Relaxed structures: amorphous SiO2/HfO2 with an oxide layer of 75% Lu and 25% Y

Each slab has the added oxide between SiO2 below and HfO2 above. Learned potentials melted, quenched and relaxed it. DFT then relaxed only its middle, for up to 12 steps.

A slab (Hf24Lu6O108Si24Y2), relaxed in r2SCAN:
164
Lattice="10.5 0 0 0 10.5 0 0 0 30" pbc="T T F"
O 2.996 5.014 5.463
O 5.246 6.572 5.804
O 5.366 3.873 5.864
Si 4.455 5.193 6.166
O 0.257 4.085 6.427
O 7.318 8.254 6.398
Si 1.819 4.564 6.53
O 7.016 1.911 6.603
O 10.146 8.079 6.752
Si 5.887 7.631 6.888
O 3.101 0.407 6.984
Si 5.922 2.995 7.124
O 2.465 3.141 7.052
O 4.772 8.794 7.141
O 1.563 6.036 7.194
Si 8.675 8.676 7.236
O 8.685 10.321 7.285
Si 8.118 1.306 7.637
Si 0.922 7.451 7.633
O 2.119 8.527 7.57
Si 3.167 1.871 7.732
O 9.255 2.443 7.748
Si 3.418 9.474 7.717
O 4.248 5.209 7.824
O 4.739 2.2 7.88
Si 10.026 3.853 7.881
O 6.521 4.073 8.215
O 9.201 5.213 8.281
O 6.17 6.789 8.262
Si 5.619 5.339 8.734
O 8.483 7.932 8.662
O 0.644 3.569 9.035
O 7.323 1.287 9.051
O 0.328 7.123 9.127
O 2.486 1.594 9.188
Si 9.276 6.598 9.18
O 3.622 9.763 9.32
Si 3.478 0.644 10.129
O 5.254 5.341 10.329
O 4.912 1.359 10.364
Si 6.502 1.549 10.395
Si 0.45 3.141 10.579
O 8.853 6.428 10.711
O 6.909 3.04 10.906
O 9.446 3.608 10.912
O 0.623 1.659 11.187
O 1.477 4.051 11.387
O 2.827 0.303 11.538
O 7.069 0.482 11.486
Si 8.148 3.542 11.815
Si 4.797 5.335 11.923
O 3.208 5.728 12.102
Si 1.516 0.835 12.296
Si 1.826 5.067 12.536
O 5.434 6.64 12.697
O 5.12 4.018 12.761
O 7.918 4.791 12.798
Y 8.998 6.7 12.771
Si 7.524 0.883 12.969
O 8.275 2.341 12.963
O 0.715 6.166 12.989
O 0.633 10.202 12.953
O 2.15 1.798 13.476
O 8.406 10.247 13.645
O 6.312 1.115 14.041
O 1.892 4.27 14.017
O 7.362 7.696 13.963
Si 5.972 6.896 14.194
Lu 6.5 3.427 14.266
Si 1.712 2.751 14.7
Lu 10.263 -0.001 14.785
O 6.096 5.528 15.056
Y 6.773 9.606 15.085
O 0.275 2.136 15.208
Lu 1.203 6.201 15.182
O 5.151 7.925 15.215
O 9.967 7.324 15.25
O 8.197 3.839 15.72
O 1.342 9.665 15.853
O 2.756 2.774 15.994
O 8.651 9.402 16.144
O 5.693 3.152 16.306
O 0.689 4.557 16.319
O 2.83 6.035 16.617
Si 9.181 7.912 16.57
O 5.509 0.087 16.756
Hf 7.063 5.053 16.855
O 7.96 6.864 16.866
Hf 4.382 1.918 17.01
Lu 9.759 3.185 17.006
Lu 4.42 7.335 17.193
Hf 2.301 4.398 17.624
Hf 1.384 9.873 17.733
O 10.255 8.204 17.817
O 5.36 5.549 18.035
O 2.792 0.783 18.114
O 10.428 1.099 18.071
O 2.794 8.392 18.235
O 8.279 4.292 18.294
Si 5.969 10.294 18.304
O 3.882 3.223 18.388
O 7.478 0.301 18.644
O 5.544 8.744 18.642
O 0.55 4.23 18.777
O 5.173 1.011 19.104
O 2.814 5.105 19.5
O 7.914 7.85 19.543
Hf 4.852 4.633 19.872
O 1.078 9.778 19.9
Hf 10.438 1.115 20.038
Lu 9.865 8.142 19.964
Hf 3.241 1.33 20.087
O 6.489 3.163 20.193
Hf 8.029 4.53 20.239
Hf 2.757 8.217 20.24
O 1.479 2.306 20.356
O 1.235 6.936 20.426
Hf 7.116 1.114 20.456
Hf 1.081 4.93 20.522
O 6.495 5.786 20.461
Hf 6.33 7.986 20.496
O 9.12 2.671 20.718
O 4.242 6.844 20.68
O 9.522 5.917 20.768
O 3.652 9.945 20.827
O 9.138 10.21 20.812
O 4.051 2.966 20.904
O 6.325 9.93 21.011
O 7.875 1.166 22.44
O 2.625 4.644 22.449
O 7.876 4.643 22.442
O 2.637 8.154 22.446
O 7.888 8.155 22.436
O 2.624 1.166 22.451
O 5.153 1.156 22.646
O 10.405 1.157 22.647
O 5.154 4.65 22.646
O 10.405 4.65 22.647
O 5.164 8.154 22.634
O 10.415 8.153 22.637
Hf 4.037 2.904 22.937
Hf 9.288 2.902 22.93
Hf 4.049 6.402 22.928
Hf 9.301 6.401 22.924
Hf 4.048 9.904 22.93
Hf 9.301 9.903 22.922
Hf 1.379 1.154 24.038
Hf 6.632 1.155 24.029
Hf 1.38 4.649 24.037
Hf 6.632 4.649 24.03
Hf 1.386 8.152 24.03
Hf 6.638 8.153 24.022
O 2.675 2.905 24.419
O 7.925 2.904 24.409
O 2.683 6.402 24.401
O 7.933 6.402 24.392
O 2.682 9.905 24.402
O 7.933 9.906 24.391
O 0.231 2.902 24.46
O 5.483 2.904 24.459
O 0.242 6.406 24.454
O 5.493 6.407 24.45
O 0.241 9.9 24.453
O 5.494 9.901 24.452

A slab (Hf24Lu6O108Si24Y2), relaxed in r2SCAN:
164
Lattice="10.5 0 0 0 10.5 0 0 0 29" pbc="T T F"
O 10.183 8.895 5.122
O 0.717 1.18 5.345
O 9.416 6.224 5.393
O 10.373 3.712 5.471
O 7.665 4.291 5.742
O 4.187 0.811 5.84
Si 0.645 10.102 5.817
O 5.076 3.48 5.885
Si 9.2 7.764 5.888
O 7.568 8.087 5.941
O 2.51 2.918 6.021
Si 9.216 4.729 6.046
O 2.205 9.547 5.973
Si 0.905 2.618 6.147
O 4.89 8.663 6.295
Si 3.995 2.358 6.413
Si 6.223 4.49 6.49
O 5.842 6.102 6.452
Si 3.746 9.859 6.513
Si 6.169 7.696 6.75
O 10.27 10.38 7.15
O 9.73 7.758 7.422
O 9.373 4.705 7.677
O 0.59 2.769 7.767
O 4.166 2.169 8.034
O 6.368 3.982 8.018
O 3.679 10.112 8.133
Si 9.988 9.17 8.164
O 6.127 0.39 8.315
O 6.428 7.874 8.374
Si 10.389 3.931 8.689
Si 4.596 0.791 8.796
O 0.977 9.071 8.784
O 8.571 9.499 8.841
O 1.042 4.851 9.319
Si 7.274 10.271 9.415
Si 6.369 4.572 9.582
O 9.609 3.114 9.815
O 6.968 6.066 9.912
Si 6.25 7.583 9.96
O 7.885 1.047 10.195
O 4.866 4.53 10.188
Si 1.272 8.623 10.283
O 4.54 0.896 10.398
O 1.811 7.13 10.356
O 7.163 3.525 10.526
O 6.779 9.097 10.461
Si 8.388 2.503 10.655
Si 1.407 5.577 10.7
O 4.997 7.425 10.935
O 2.368 9.653 10.859
O 10.453 8.817 11.302
O 2.716 5.022 11.484
Si 4.219 4.421 11.674
O 0.229 5.662 11.767
Si 4.598 1.331 11.961
O 4.102 2.851 12.075
O 8.96 2.397 12.153
Si 2.496 9.73 12.448
O 5.932 0.943 12.732
O 3.477 0.429 12.825
Si 10.151 9.408 12.794
O 4.962 5.184 12.913
Y 4.793 7.434 13.069
O 2.715 8.251 13.076
O 1.071 10.226 13.131
O 8.97 10.446 13.13
Lu 1.038 6.725 13.313
Si 8.973 1.579 13.53
O 10.006 8.182 13.836
O 1.921 5.308 14.362
O 10.247 1.898 14.469
O 7.73 1.974 14.472
O 5.588 9.087 14.475
Hf 5.952 0.697 14.749
Lu 1.655 0.72 15.108
O 5.172 2.485 15.131
Y 5.544 4.642 15.21
O 4.988 6.802 15.216
O 2.186 2.721 15.307
Si 1.947 4.305 15.601
Lu 8.923 8.972 15.712
Si 5.825 8.082 15.816
O 3.737 0.282 15.911
O 7.354 7.601 15.922
O 7.389 10.42 15.951
Lu 9.084 2.893 16.143
O 0.277 10.091 16.137
O 7.46 4.358 16.218
O 0.456 4.415 16.309
O 3.468 4.611 16.273
Lu 3.825 2.328 16.725
O 5.321 8.774 17.241
O 9.139 1.21 17.848
O 2.14 1.024 17.888
O 5.292 3.571 17.869
O 9.121 8.991 17.868
O 5.377 0.965 17.992
O 2.031 8.967 17.974
O 2.156 3.617 18.13
O 9.151 3.74 18.1
O 5.578 6.078 18.069
O 2.061 6.178 18.132
O 9.11 6.196 18.084
Hf 3.757 10.059 18.072
Lu 7.285 10.299 18.142
Hf 7.388 4.953 18.21
Hf 0.338 10.144 18.216
Hf 0.377 4.893 18.426
Hf 3.778 4.922 18.458
Hf 2.052 7.598 19.548
Hf 9.032 7.591 19.523
O 7.196 8.656 19.522
Hf 2.07 2.242 19.618
Hf 5.531 2.295 19.575
Hf 9.062 2.315 19.586
O 7.242 3.466 19.611
Hf 5.6 7.46 19.564
O 3.957 8.66 19.558
O 0.282 8.7 19.728
O 0.316 0.902 19.936
O 0.338 3.44 19.869
O 3.838 3.445 19.931
O 3.745 0.85 19.958
O 7.338 0.978 19.986
O 0.323 6.202 20.036
O 7.341 6.168 20.013
O 3.814 6.194 20.056
O 2.063 2.062 21.681
O 5.563 2.06 21.682
O 9.069 2.064 21.683
O 2.062 7.312 21.68
O 5.566 7.308 21.678
O 9.074 7.314 21.681
O 2.06 4.784 21.878
O 5.562 4.782 21.875
O 9.063 4.785 21.875
O 2.064 10.035 21.881
O 5.563 10.032 21.875
O 9.065 10.035 21.88
Hf 0.314 0.65 22.168
Hf 3.813 0.648 22.166
Hf 7.313 0.647 22.167
Hf 0.312 5.901 22.164
Hf 3.811 5.897 22.16
Hf 7.312 5.897 22.162
Hf 2.059 3.312 23.267
Hf 5.56 3.31 23.267
Hf 9.063 3.314 23.267
Hf 2.064 8.561 23.267
Hf 5.563 8.558 23.265
Hf 9.066 8.563 23.269
O 0.313 2.02 23.64
O 3.811 2.015 23.64
O 7.309 2.015 23.638
O 0.313 7.268 23.64
O 3.814 7.263 23.634
O 7.314 7.265 23.634
O 0.309 4.462 23.693
O 3.811 4.456 23.688
O 7.311 4.458 23.689
O 0.315 9.71 23.697
O 3.815 9.705 23.692
O 7.311 9.707 23.692

A slab (Hf24Lu6O108Si24Y2), relaxed in r2SCAN:
164
Lattice="10.5 0 0 0 10.5 0 0 0 29" pbc="T T F"
O 1.71 0.561 5.133
O 2.025 3.406 5.261
O 2.77 6.049 5.523
O 9.518 6.581 5.513
O 8.828 3.955 5.572
O 4.935 7.755 5.636
O 2.35 8.626 5.641
O 10.242 9.147 5.607
Si 1.447 2 5.854
O 10.325 1.927 5.977
Si 1.227 9.735 5.976
O 7.623 1.511 6.082
Si 3.375 7.465 6.091
Si 2.111 4.739 6.237
O 7.717 8.217 6.187
Si 8.882 2.516 6.349
Si 9.323 7.994 6.295
Si 9.522 5.212 6.355
Si 6.15 8.318 6.607
O 0.576 4.932 6.735
O 5.924 9.937 6.7
Si 6.875 0.625 7.248
O 2.175 1.933 7.311
O 3.033 4.495 7.532
O 1.116 10.161 7.566
O 8.635 5.38 7.723
O 3.365 7.484 7.717
O 9.944 7.774 7.801
O 8.842 2.826 7.946
O 5.944 7.46 7.987
O 8.086 10.448 8.093
O 5.98 1.523 8.24
Si 1.67 0.915 8.464
Si 8.258 4.146 8.698
Si 4.543 7.228 8.806
O 6.67 3.954 8.921
Si 3.403 4.492 9.086
O 0.605 1.766 9.313
Si 5.75 2.695 9.304
O 4.221 3.125 9.391
O 4.521 5.686 9.351
Si 10.118 7.975 9.423
O 2.827 0.467 9.497
Si 8.436 10.481 9.695
O 9.388 3.978 9.895
O 1.157 7.732 9.931
O 9.671 9.47 9.87
O 2.114 4.604 9.977
O 3.92 8.004 10.121
Si 10.065 2.496 10.284
O 9.13 6.978 10.256
O 8.845 1.41 10.362
O 7.077 10.105 10.509
O 6.241 2.155 10.733
Si 2.461 7.995 10.947
Si 3.1 0.374 11.107
O 7.445 5.043 11.171
O 4.677 0.158 11.42
Si 6.199 0.665 11.383
Lu 0.962 5.099 11.592
Si 8.387 6.32 11.573
O 2.353 9.502 11.579
O 0.038 2.95 11.745
O 2.6 1.721 11.861
O 2.343 6.842 12.088
Lu 5.673 5.358 12.342
O 9.564 5.622 12.453
O 7.366 7.182 12.467
O 4.477 3.519 12.614
O 6.841 0.97 12.815
Y 8.522 3.545 12.766
Si 3.011 2.893 12.94
O 2.05 4.204 13.152
O 6.765 4.268 13.754
O 4.95 6.71 13.812
O 9.104 1.41 13.972
Si 7.648 0.613 14.243
Lu 3.021 6.049 14.335
O 3.139 2.165 14.391
O 7.663 9.54 14.5
Lu 6.854 7.605 14.553
Lu 5.408 2.894 14.653
O 9.553 4.051 14.695
O 6.795 1.465 15.276
Hf 10.316 2.256 15.412
O 3.949 4.414 15.424
O 0.581 6.162 15.526
O 8.426 6.404 15.562
Si 9.686 5.361 15.65
O 1.332 1.151 16.212
Hf 2.845 2.964 16.339
O 2.925 6.793 16.307
O 1.005 3.74 16.468
O 4.621 2.002 16.647
O 9.008 1.879 16.68
O 6.293 7.266 16.696
O 9.416 4.962 17.277
Hf 1.459 5.987 17.414
Hf 7.811 6.343 17.611
Lu 4.555 6.315 17.674
O 3.09 4.561 17.861
O 6.387 4.948 17.899
O 9.94 9.848 17.921
Hf 1.229 0.469 18.082
O 3.124 9.97 18.061
O 6.511 0.042 18.163
Hf 8.497 0.903 18.281
Hf 4.606 0.955 18.267
O 10.499 7.106 18.383
O 2.626 2.022 18.478
O 2.595 7.074 18.763
O 10.402 1.698 18.927
O 7.968 7.845 18.987
O 7.869 2.568 19.175
O 5.028 7.857 19.178
Y 9.845 3.786 19.271
O 4.944 2.55 19.452
Hf 9.898 8.576 19.477
Hf 3.118 3.692 19.643
Hf 6.474 3.937 19.602
Hf 3.175 8.675 19.644
Hf 6.497 9.124 19.61
O 1.299 4.631 19.882
O 8.158 5.132 19.935
O 1.239 9.621 19.887
O 4.674 5.042 20.003
O 8.331 10.15 20.023
O 4.728 10.235 20.063
O 2.988 1.565 21.598
O 6.489 1.572 21.603
O 9.982 1.569 21.592
O 2.997 6.813 21.593
O 6.504 6.82 21.597
O 9.987 6.815 21.588
O 2.993 4.286 21.794
O 6.492 4.293 21.8
O 9.992 4.287 21.79
O 2.995 9.538 21.785
O 6.494 9.542 21.792
O 9.99 9.541 21.782
Hf 1.241 0.153 22.071
Hf 4.744 0.157 22.084
Hf 8.241 0.161 22.077
Hf 1.242 5.4 22.075
Hf 4.744 5.404 22.082
Hf 8.246 5.408 22.079
Hf 2.989 2.815 23.185
Hf 6.49 2.822 23.19
Hf 9.989 2.816 23.181
Hf 2.995 8.067 23.176
Hf 6.498 8.07 23.182
Hf 9.993 8.069 23.172
O 1.234 1.52 23.546
O 1.243 6.772 23.541
O 4.736 1.522 23.559
O 8.242 1.527 23.555
O 1.24 3.963 23.609
O 4.737 3.966 23.614
O 8.243 3.97 23.61
O 4.748 6.773 23.552
O 8.253 6.776 23.554
O 1.244 9.214 23.596
O 4.744 9.214 23.606
O 8.246 9.22 23.604

A slab (Hf24Lu6O108Si24Y2), relaxed in r2SCAN:
164
Lattice="10.5 0 0 0 10.5 0 0 0 29" pbc="T T F"
O 8.546 9.016 5.055
O 9.991 1.163 5.252
O 8.214 6.169 5.284
O 1.482 3.083 5.68
O 9.409 3.753 5.697
Si 7.879 7.685 5.818
Si 9.007 10.452 5.806
O 6.736 4.058 5.88
O 7.59 0.715 6.023
Si 10.462 2.546 6.041
O 2.165 5.665 5.963
O 6.249 7.796 5.973
Si 8.198 4.75 6.127
O 4.088 3.887 6.301
O 3.49 7.952 6.267
Si 2.477 4.132 6.448
O 5.176 10.099 6.489
Si 4.969 8.501 6.711
Si 5.566 3.624 6.929
Si 2.273 7.023 6.862
O 0.841 7.789 6.911
Si 6.334 0.602 7.041
O 9.816 9.944 7.131
O 5.664 2.043 7.241
O 8.616 7.689 7.256
O 10.492 2.224 7.623
Si 10.016 8.405 7.632
O 8.33 4.993 7.744
O 2.137 4.033 8.033
O 5.89 4.426 8.328
O 4.992 8.235 8.3
O 6.987 0.029 8.406
O 2.608 6.528 8.387
Si 7.31 4.896 9.008
Si 0.017 1.937 9.201
Si 2.465 5.128 9.199
O 10.251 8.216 9.199
O 9.138 1.192 9.504
Si 7.848 0.312 9.734
O 1.253 0.994 9.655
Si 4.185 8.558 9.706
O 2.75 9.387 9.682
O 6.983 6.275 9.837
O 7.48 3.579 10.019
O 3.642 4.406 10.07
O 0.029 3.231 10.153
O 1.295 5.482 10.22
O 9.164 5.511 10.246
O 4.415 1.776 10.394
O 8.343 9.456 10.454
O 5.166 9.66 10.483
Si 1.777 10.306 10.631
O 6.868 1.099 10.732
Si 9.744 8.663 10.661
Si 10.48 4.737 10.76
O 4.122 7.427 10.827
Si 4.07 3.224 11.05
Si 5.364 0.636 11.103
Si 7.956 6.439 11.178
O 0.48 9.515 11.253
Si 7.111 3.583 11.574
O 9.309 7.446 11.655
O 5.471 3.632 11.854
O 2.541 0.384 11.959
O 7.655 5.036 12.124
O 6.888 7.309 12.223
O 3.056 2.957 12.278
O 0.036 4.691 12.367
Lu 5.036 8.254 12.501
O 5.313 0.438 12.694
O 7.599 2.599 12.756
Si 2.377 1.638 13.05
O 0.853 1.867 13.4
Lu 9.607 3.047 13.531
O 1.919 7.524 13.85
Lu 5.452 2.345 13.924
Y 0.058 6.449 13.871
Y 6.81 5.852 14.036
O 4.831 6.946 14.174
O 3.383 1.526 14.358
O 8.979 4.83 14.557
O 8.951 7.662 14.933
O 5.708 4.211 15.075
Hf 3.098 7.223 15.332
O 8.937 2.184 15.403
O 6.079 1.184 15.536
O 1.097 5.596 15.572
Lu 7.965 0.379 15.708
O 3.697 9.042 15.682
Lu 4.044 0.43 16.142
O 6.947 8.883 16.096
O 7.237 6.12 16.195
Si 7.973 7.592 16.191
Lu 8.988 4.029 16.499
O 3.633 5.605 16.702
Hf 5.516 4.944 16.946
O 0.385 3.465 17.215
O 1.85 7.564 17.288
Hf 1.511 5.407 17.447
O 4.807 3.16 17.745
O 7.242 3.701 17.666
O 8.493 7.876 17.71
O 7.883 0.362 17.827
O 0.121 0.262 17.868
O 2.68 0.4 17.895
O 5.337 0.182 17.953
O 5.827 7.152 18.051
Hf 6.597 9.06 18.23
Hf 1.391 9.175 18.334
Hf 6.557 1.962 18.432
Hf 1.162 2.065 18.453
O 10.4 5.961 18.606
O 2.221 3.952 18.752
Hf 9.249 0.279 19.523
Hf 9.144 7.141 19.517
Hf 3.993 0.118 19.61
Hf 3.935 3.435 19.578
O 4.486 5.332 19.612
O 10.342 8.84 19.58
O 10.4 1.851 19.848
O 5.189 8.924 19.793
O 5.179 1.837 19.92
O 7.76 1.692 19.989
O 2.626 1.814 20.039
O 7.452 6.001 20.012
Hf 5.538 6.887 19.982
O 7.786 8.965 19.951
O 2.519 9.185 19.967
O 3.807 0.192 21.69
O 9.059 0.195 21.698
O 3.806 3.696 21.691
O 9.056 3.698 21.698
O 3.808 7.195 21.69
O 9.059 7.194 21.697
O 1.28 0.2 21.889
O 6.532 0.202 21.889
O 1.278 3.699 21.887
O 6.531 3.701 21.89
O 1.281 7.198 21.888
O 6.532 7.201 21.891
Hf 2.394 1.95 22.174
Hf 7.646 1.95 22.181
Hf 2.395 5.449 22.175
Hf 7.646 5.45 22.183
Hf 2.396 8.949 22.175
Hf 7.647 8.95 22.182
Hf 5.059 0.198 23.275
Hf 10.312 0.199 23.282
Hf 5.059 3.699 23.276
Hf 10.312 3.699 23.281
Hf 5.059 7.199 23.276
Hf 10.311 7.198 23.28
O 3.764 1.947 23.645
O 3.766 5.45 23.646
O 3.766 8.947 23.648
O 6.205 1.949 23.703
O 0.957 1.95 23.702
O 9.016 1.95 23.654
O 0.959 5.448 23.701
O 6.206 5.449 23.703
O 9.017 5.451 23.657
O 9.018 8.946 23.655
O 0.958 8.95 23.701
O 6.206 8.951 23.703

A slab (Hf24Lu6O108Si24Y2), relaxed in r2SCAN:
164
Lattice="10.5 0 0 0 10.5 0 0 0 29" pbc="T T F"
O 1.194 2.421 5.093
O 9.444 0.815 5.452
O 3.773 2.955 5.518
O 1.853 4.984 5.475
O 1.628 7.661 5.57
O 5.391 8.342 5.726
Si 2.246 3.444 5.81
O 3.962 6.274 5.796
O 7.312 9.922 5.751
O 5.031 0.62 5.867
Si 0.433 1.247 5.914
O 1.341 10.381 5.871
O 9.752 8.802 6.041
Si 2.404 6.354 6.165
O 6.418 5.698 6.298
Si 0.856 8.887 6.309
Si 5.823 9.786 6.34
Si 8.786 10.09 6.304
Si 4.861 2.137 6.425
O 6.269 3.005 6.437
Si 5.295 6.881 6.44
Si 6.443 4.4 7.29
O 0.125 1.775 7.418
O 2.088 3.343 7.409
O 2.34 6.485 7.794
O 1.108 8.76 7.906
O 8.699 10.322 7.919
O 4.353 1.982 7.976
O 5.27 7.155 8.042
O 5.719 9.681 7.969
O 5.158 4.375 8.285
O 7.704 4.504 8.321
Si 0.986 2.712 8.398
Si 1.553 7.498 8.808
Si 5.941 8.342 8.898
O 0.121 3.906 9.045
Si 4.679 3.094 9.141
O 7.599 8.27 9.155
Si 8.933 4.097 9.442
Si 8.394 9.756 9.385
O 1.577 1.815 9.594
O 0.433 6.818 9.76
O 7.32 0.281 10.032
O 3.495 3.678 10.044
O 5.823 2.488 10.133
O 8.464 2.639 10.058
O 2.447 7.93 10.101
O 5.388 8.43 10.362
O 9.574 9.355 10.364
Si 7.209 1.777 10.605
O 8.764 5.214 10.554
Lu 8.829 7.248 10.994
Si 1.677 1.609 11.186
O 1.913 5.39 11.329
Si 1.451 6.949 11.265
Lu 3.78 9.142 11.308
O 2.889 0.535 11.461
Si 3.036 4.237 11.511
O 0.385 1.091 11.936
O 2.255 2.893 12.094
O 0.189 7.553 12.114
O 7.15 1.583 12.225
O 4.271 4.733 12.382
O 2.651 7.572 12.388
O 7.223 6.64 12.638
O 8.251 8.886 12.622
Lu 10.188 9.747 12.611
Lu 6.159 4.901 13.191
O 3.9 9.441 13.471
O 4.893 2.02 13.571
Si 7.444 7.939 13.637
Lu 3.078 0.999 13.683
Si 6.478 1.85 13.688
Si 2.661 8.388 13.791
O 1.468 9.476 14.021
O 7.19 3.244 14.198
O 6.204 8.639 14.389
O 9.627 0.125 14.641
O 1.469 1.825 14.932
O 8.406 7.465 14.896
O 6.808 0.929 15.018
O 6.034 5.729 15.091
O 2.794 7.448 15.056
Si 0.205 0.96 15.515
O 0.613 5.404 15.529
O 3.868 0.538 15.859
O 3.179 3.947 15.884
Hf 5.63 9.75 15.954
O 9.935 2.27 16.182
Hf 7.803 2.506 16.217
Hf 1.166 3.608 16.292
Hf 7.642 6.102 16.316
Y 4.227 6.177 16.257
Y 9.331 9.006 16.354
O 8.331 4.343 16.593
Lu 2.51 9.181 16.646
O 0.631 10.35 16.647
O 4.486 8.347 16.706
Hf 3.994 2.388 16.816
Si 0.44 6.179 16.946
O 7.337 9.352 16.946
O 5.921 2.998 16.971
O 9.493 6.895 17.121
O 1.558 7.289 17.44
O 2.085 2.408 17.684
O 6.334 6.464 17.686
O 0.841 4.946 17.938
O 7.73 1.582 18.01
O 5.335 10.426 18.136
O 3.882 5.704 18.392
O 9.309 9.605 18.665
O 2.433 9.733 18.666
O 4.309 2.83 18.78
Hf 7.308 10.065 18.881
Hf 6.25 2.74 19.133
Hf 2.211 6.342 19.388
Hf 5.462 6.468 19.491
Hf 0.567 9.787 19.574
Hf 2.506 2.518 19.719
Hf 4.221 9.766 19.745
O 6.379 4.584 19.929
O 3.79 7.685 19.851
O 6.405 8.364 19.855
O 6.569 1.005 20.133
O 1.017 1.146 20.073
O 2.017 4.487 20.15
O 1.104 7.932 20.104
O 3.597 0.987 20.342
O 5.151 2.783 21.722
O 10.401 2.784 21.72
O 5.15 6.286 21.72
O 10.4 6.286 21.719
O 5.15 9.783 21.719
O 10.4 9.786 21.718
O 2.429 2.777 21.916
O 7.678 2.779 21.917
O 2.429 6.276 21.916
O 7.679 6.276 21.918
O 2.428 9.777 21.916
O 7.678 9.777 21.915
Hf 1.315 1.027 22.205
Hf 6.565 1.027 22.204
Hf 1.316 4.527 22.204
Hf 6.566 4.529 22.205
Hf 1.316 8.027 22.202
Hf 6.566 8.027 22.204
Hf 3.901 2.776 23.306
Hf 9.152 2.778 23.306
Hf 3.901 6.276 23.305
Hf 9.152 6.277 23.304
Hf 3.902 9.776 23.304
Hf 9.152 9.777 23.305
O 2.756 1.026 23.73
O 5.197 1.029 23.676
O 8.007 1.027 23.729
O 10.447 1.032 23.678
O 2.755 4.526 23.73
O 5.196 4.531 23.677
O 8.006 4.527 23.733
O 10.447 4.532 23.674
O 2.756 8.026 23.728
O 5.197 8.032 23.677
O 8.007 8.027 23.73
O 10.447 8.032 23.675

A slab (Hf24Lu6O108Si24Y2), relaxed in r2SCAN:
164
Lattice="10.5 0 0 0 10.5 0 0 0 29" pbc="T T F"
O 4.05 3.231 5.286
O 6.595 4.036 5.359
O 1.349 4.02 5.539
O 7.47 6.649 5.549
O 6.12 1.372 5.696
O 5.039 7.69 5.704
O 3.249 5.728 5.769
Si 5.555 2.891 5.871
O 6.96 9.418 5.906
Si 2.902 4.169 6.019
O 9.084 4.483 5.957
Si 7.578 5.099 6.123
Si 6.583 7.89 6.186
O 8.576 0.774 6.377
Si 0.034 3.964 6.523
Si 3.808 7.034 6.533
Si 7.029 0.372 6.632
O 2.605 8.134 6.643
O 0.008 2.388 6.911
O 0.534 10.145 6.875
Si 9.966 0.881 7.188
O 5.448 2.96 7.477
Si 1.488 8.949 7.529
O 2.979 3.756 7.61
O 0.316 5.029 7.715
O 6.995 5.216 7.659
O 6.71 7.757 7.81
O 4.504 6.445 7.907
O 0.514 7.755 8.085
O 6.599 0.377 8.257
Si 4.164 3.02 8.434
Si 6.077 6.374 8.377
O 2.411 9.719 8.614
O 9.461 0.794 8.717
Si 0.559 6.25 8.726
O 3.743 1.508 8.843
O 8.052 2.932 8.841
Si 7.903 1.286 9.039
O 9.438 5.706 9.409
Si 2.783 0.466 9.581
Si 8.984 4.132 9.667
O 1.376 1.209 9.817
O 10.397 3.363 9.814
O 4.386 3.821 9.814
O 6.245 6.417 9.99
O 1.442 6.212 10.057
O 7.773 0.803 10.574
Si 0.72 2.343 10.701
O 3.468 0.014 10.989
O 8.169 4.081 11.046
O 5.16 8.565 11.142
O 2.389 8.254 11.211
Si 6.075 7.244 11.399
Si 1.351 7.058 11.481
O 1.777 3.079 11.637
O 10.165 1.592 11.748
Si 3.704 9.068 11.729
Lu 3.918 4.314 11.767
O 10.329 7.669 11.795
Si 8.688 0.908 11.894
O 7.581 7.627 12.059
Si 7.512 3.531 12.392
O 5.186 6.321 12.418
O 5.939 3.815 12.488
O 1.969 6.092 12.633
Si 9.01 8.259 12.609
O 8.901 9.935 12.583
O 7.868 1.977 12.794
O 3.685 8.943 13.35
O 3.382 3.073 13.627
O 8.257 4.352 13.603
Y 1.248 2.272 13.763
O 1.139 0.145 14.069
Lu 6.189 5.258 14.185
O 9.282 8.016 14.21
Lu 2.796 6.657 14.527
O 4.24 5.224 15.043
Lu 2.997 10.208 14.964
O 10.045 2.029 15.087
O 6.107 3.334 15.174
O 4.888 0.946 15.299
Lu 9.812 10.458 15.272
O 7.653 0.903 15.404
Lu 8.217 3.034 15.366
Hf 4.17 3.071 15.376
O 1.267 5.426 15.577
Y 9.685 6.383 15.613
O 2.144 8.395 15.674
O 2.432 1.811 15.75
O 7.691 5.41 15.778
Si 6.246 0.302 15.86
O 6.213 9.182 15.929
O 8.716 9.744 17.197
O 0.653 10.372 17.187
O 3.505 3.718 17.309
O 8.77 3.726 17.378
O 0.527 6.995 17.408
O 3.224 10.286 17.406
O 5.958 6.812 17.508
O 8.492 6.94 17.524
O 6.19 0.532 17.593
Hf 1.767 1.556 17.645
O 0.927 3.384 17.617
Hf 1.826 5.214 17.584
O 3.139 6.877 17.575
Hf 7.093 8.517 17.65
Hf 1.872 8.591 17.672
Hf 7.184 5.166 17.789
O 6.277 3.183 17.913
Si 6.67 1.762 18.582
Hf 9.668 10.269 18.889
Hf 9.875 3.475 18.983
Hf 4.514 6.904 19.003
O 5.569 8.78 19.018
O 0.162 1.549 19.092
Hf 4.422 3.544 19.089
Hf 9.764 6.966 19.087
Hf 4.345 10.387 19.068
O 0.393 5.24 19.166
O 0.379 8.719 19.222
O 8.104 1.598 19.297
O 2.981 1.672 19.33
O 5.595 5.161 19.267
O 3.05 5.108 19.475
O 8.334 5.198 19.487
O 3.065 8.703 19.468
O 8.258 8.674 19.49
O 5.467 1.641 19.652
O 4.136 3.413 21.139
O 9.386 3.415 21.134
O 4.134 6.911 21.132
O 9.383 6.913 21.127
O 4.139 10.417 21.138
O 9.387 10.418 21.131
O 1.606 3.414 21.333
O 6.855 3.412 21.331
O 1.603 6.914 21.322
O 6.854 6.913 21.321
O 1.609 10.416 21.332
O 6.856 10.412 21.329
Hf 2.723 1.666 21.623
Hf 7.971 1.663 21.616
Hf 2.72 5.166 21.616
Hf 7.97 5.163 21.61
Hf 2.72 8.663 21.614
Hf 7.97 8.663 21.608
Hf 0.131 3.414 22.722
Hf 5.384 3.412 22.724
Hf 0.131 6.913 22.714
Hf 5.383 6.911 22.716
Hf 0.133 10.413 22.719
Hf 5.384 10.411 22.723
O 1.277 1.664 23.146
O 4.085 1.666 23.102
O 6.528 1.66 23.142
O 9.334 1.666 23.093
O 1.275 5.166 23.14
O 4.084 5.166 23.094
O 6.528 5.164 23.138
O 9.333 5.169 23.09
O 1.278 8.661 23.139
O 4.086 8.662 23.089
O 6.529 8.659 23.139
O 9.335 8.665 23.084
